Relaxed structures from a DFT study of these cases:
- an O vacancy with added 2 H near the interface of amorphous Al2O3 on amorphous InGaZn4O7
- an O vacancy near the interface of amorphous Al2O3 on amorphous InGaZn4O7

They can include metastable forms and reference structures, such as a clean host or a free molecule. Learned potentials proposed many of the starting structures, and made any amorphous part.

A periodic cell (Al52Ga11H2In11O154Zn44), relaxed in HSE06:
274
Lattice="11 0 0 0 11 0 0 0 25.5228" pbc="T T T"
Al 3.635 1.355 0.023
Zn 3.581 4.397 0.036
Zn 0.561 1.338 0.173
O 5.526 3.882 0.161
O 8.573 7.763 0.171
Al 10.706 4.585 0.326
Zn 2.247 6.988 0.37
Zn 10.529 7.909 0.411
Zn 5.1 8.644 0.366
Ga 6.661 0.506 0.499
O 7.024 9.739 0.565
In 7.59 5.83 0.659
O 3.215 8.852 0.774
Zn 8.62 2.311 1.413
O 2.998 5.614 1.417
O 6.017 7.204 1.416
O 3.952 1.87 1.683
O 10.428 1.554 1.807
O 7.761 3.993 2.048
O 6.875 1.367 2.105
O 10.869 4.475 2.107
O 0.87 7.601 2.075
In 7.741 8.453 2.101
In 5.712 3.197 2.253
Zn 4.462 6.525 2.366
Zn 1.36 5.697 2.555
O 8.67 6.592 2.552
Zn 2.357 8.905 2.604
Zn 10.687 10.892 2.772
O 9.518 9.351 2.938
Ga 3.032 0.958 3.017
O 1.653 10.683 3.015
Zn 0.314 2.79 3.141
O 4.849 4.871 3.294
Zn 10.46 7.669 3.495
In 8.908 4.821 3.638
O 3.776 7.903 3.609
O 6.936 9.576 3.622
O 4.377 0.003 3.803
Zn 6.282 0.642 3.846
O 2.155 2.438 3.773
O 5.528 2.541 4.334
O 1.932 5.451 4.432
Zn 5.274 8.92 4.426
In 3.411 3.847 4.612
Ga 8.61 9.995 4.587
O 10.168 3.381 4.664
O 10.226 0.152 4.761
Zn 5.715 5.706 4.827
O 0.886 8.356 4.827
O 9.933 6.289 5.016
Zn 2.577 7.3 5.053
Zn 0.959 10.299 5.155
O 7.542 5.015 5.272
O 7.634 0.405 5.359
O 6.292 7.358 5.552
Zn 4.19 0.435 5.684
In 0.35 4.812 5.715
O 8.872 8.604 5.77
Zn 9.358 1.541 5.916
Ga 8.063 6.846 5.9
O 4.601 4.623 6.072
O 2.341 0.197 6.17
In 6.387 3.205 6.178
O 5.036 9.725 6.174
In 10.699 7.896 6.548
O 1.753 3.562 6.638
O 3.179 7.716 6.834
Zn 6.564 10.796 6.899
O 5.297 1.442 6.953
Zn 1.441 1.635 6.995
O 8.131 2.462 7.139
Zn 5.25 8.127 7.226
O 0.493 6.13 7.41
O 0.655 9.441 7.449
Zn 2.675 9.571 7.421
O 10.619 1.466 7.563
O 8.659 6.87 7.721
Zn 4.628 5.106 7.961
O 6.194 4.031 8.195
Zn 2.26 6.754 8.21
O 6.69 9.63 8.439
Zn 4.16 1.149 8.502
Ga 1.915 3.808 8.494
O 5.542 6.75 8.527
Zn 9.651 2.852 8.562
Zn 10.906 10.803 8.575
O 2.469 2.071 8.81
Zn 6.97 2.366 8.795
Zn 7.249 5.613 8.835
Zn 10.174 5.697 8.949
O 3.755 10.274 8.887
O 3.051 5.097 9.075
In 8.254 8.483 9.101
O 0.337 3.975 9.399
O 8.712 4.447 9.38
O 9.395 10.11 9.678
O 5.626 1.363 9.813
O 2.313 7.667 9.85
O 8.511 2.034 10.11
Zn 5.665 10.235 10.084
O 1.045 10.918 10.15
O 10.403 7.093 10.264
O 7.479 7.091 10.415
Zn 5.465 7.286 10.383
In 2.75 9.558 10.618
Ga 8.508 0.357 10.837
In 1.989 1.651 10.87
Ga 1.04 7.216 11.066
Ga 8.361 3.649 11.163
Zn 3.431 5.065 11.231
O 4.7 8.86 11.226
Ga 5.265 2.399 11.29
O 3.584 3.129 11.299
Zn 10.712 9.925 11.344
Zn 0.336 4.396 11.367
O 7.093 10.44 11.429
O 6.529 3.768 11.465
Zn 8.935 6.968 11.733
O 9.539 4.936 11.849
O 3.104 0.197 11.856
O 4.914 6.127 11.92
O 1.141 8.783 12.002
O 0.688 2.66 12.123
O 1.669 5.733 12.055
O 9.765 0.412 12.163
H 5.309 1.233 12.453
O 9.381 8.678 12.624
Zn 6.445 5.322 12.782
O 8.53 2.697 13
Zn 4.724 7.851 12.969
Ga 10.219 1.931 13.112
Zn 7.736 9.612 13.057
Al 3.912 0.437 13.331
O 8.004 6.274 13.618
Zn 0.011 8.625 13.671
Zn 9.666 5.289 13.798
O 3.001 7.527 13.871
Al 1.993 6.059 14.017
Zn 1.628 2.773 14.11
O 6.316 8.348 14.114
H 5.992 1.685 14.205
O 3.33 1.772 14.182
Zn 4.467 3.291 14.226
O 2.83 4.46 14.224
O 0.218 6.734 14.208
Ga 7.266 2.556 14.335
O 0.294 1.282 14.394
O 10.693 3.853 14.428
O 6.245 4.211 14.407
O 4.205 10.006 14.353
O 7.283 10.595 14.699
O 1.264 9.654 14.82
Al 7.571 7.358 14.982
Al 2.854 8.896 14.952
Al 5.792 9.807 15.282
Al 0.425 0.042 15.558
O 9.04 7.902 15.846
O 8.049 1.908 15.902
O 1.775 5.967 15.94
Al 0.192 6.768 16.021
O 9.791 10.468 16.004
Al 8.184 0.185 16.05
Al 10.893 3.901 16.146
Al 5.931 4.858 16.12
O 4.369 5.759 16.05
Al 2.996 4.503 16.163
O 1.598 3.277 16.269
O 4.66 3.314 16.25
O 6.863 6.426 16.28
O 5.377 0.202 16.582
O 10.121 5.508 16.613
O 3.182 8.403 16.597
O 6.275 8.898 16.729
O 1.015 0.571 17.04
O 7.453 4.197 16.988
Al 9.77 8.998 16.984
O 0.365 8.217 17.062
Al 4.925 1.82 17.158
O 9.995 3 17.291
Al 1.694 2.034 17.54
Al 3.575 6.534 17.469
Al 8.091 2.618 17.57
Al 8.592 5.412 17.569
Al 6.459 7.487 17.835
Al 1.941 8.671 17.843
O 7.772 10.921 17.77
O 3.357 1.562 17.965
O 3.087 4.789 17.953
Al 6.097 10.243 17.997
O 6.267 2.357 18.246
O 5.075 6.572 18.483
O 7.82 6.625 18.609
O 2.456 7.23 18.651
O 9.554 9.428 18.695
O 2.243 10.053 18.85
O 8.905 1.879 19.048
O 1.182 2.952 18.957
Al 10.287 3.103 19.113
O 9.18 4.571 19.122
O 6.035 8.833 19.123
Al 8.98 0.124 19.246
O 5.119 0.142 19.337
Al 3.361 0.354 19.258
Al 2.556 4.207 19.504
Al 5.796 3.11 19.747
O 3.999 3.135 20.115
O 6.493 4.705 20.088
O 1.168 5.31 20.079
Al 5.229 5.936 20.12
Al 10.051 8.501 20.089
Al 8.216 5.635 20.177
O 0.774 8.42 20.174
O 10.715 0.253 20.287
Al 2.06 6.973 20.352
Al 1.217 10.156 20.438
O 9.392 6.989 20.495
Al 5.08 8.648 20.596
O 7.798 10.834 20.573
O 3.6 5.592 20.655
O 2.486 0.426 20.802
Al 6.139 0.35 20.864
O 10.575 3.04 20.947
O 3.352 8.34 20.997
O 5.941 2.071 21.166
O 5.886 7.163 21.222
Al 0.605 4.377 21.43
Al 10.776 1.438 21.673
O 9.546 9.192 21.658
O 5.332 9.999 21.671
Al 4.291 2.639 21.853
O 2.218 3.77 22.044
O 8.389 5.563 22.043
O 1.863 6.645 22.149
Al 9.055 7.305 22.208
Al 8.443 10.502 22.237
O 0.982 10.081 22.377
O 9.268 1.145 22.537
Al 3.308 5.341 22.519
Al 2.38 0.329 22.59
O 3.989 1.158 22.781
O 4.741 4.089 22.823
Al 3.009 8.072 22.761
O 1.097 1.626 22.933
O 6.872 0.325 23.008
O 10.808 4.823 22.962
O 7.659 7.939 23.023
Al 6.001 7.221 23.103
O 4.237 6.827 23.182
Al 8.979 4.59 23.346
O 10.463 7.502 23.287
O 7.578 3.387 23.402
Al 10.645 9.316 23.375
Al 5.096 10.574 23.389
O 3.288 9.852 23.49
Al 7.924 1.669 23.551
Al 0.845 6.361 23.657
Al 1.666 3.272 23.766
O 8.995 9.955 23.9
Al 6.064 4.22 24.007
O 2.295 5.095 24.087
O 5.776 8.872 24.091
O 6.558 5.88 24.227
O 1.959 7.878 24.221
Al 7.723 8.902 24.554
O 3.034 2.744 24.752
Al 2.139 9.58 24.998
O 5.065 0.416 25.083
O 0.409 3.166 25.086
O 9.093 4.745 25.124
O 0.319 9.546 25.087
O 8.03 1.484 25.273
O 0.361 6.153 25.417
O 2.189 0.33 25.485
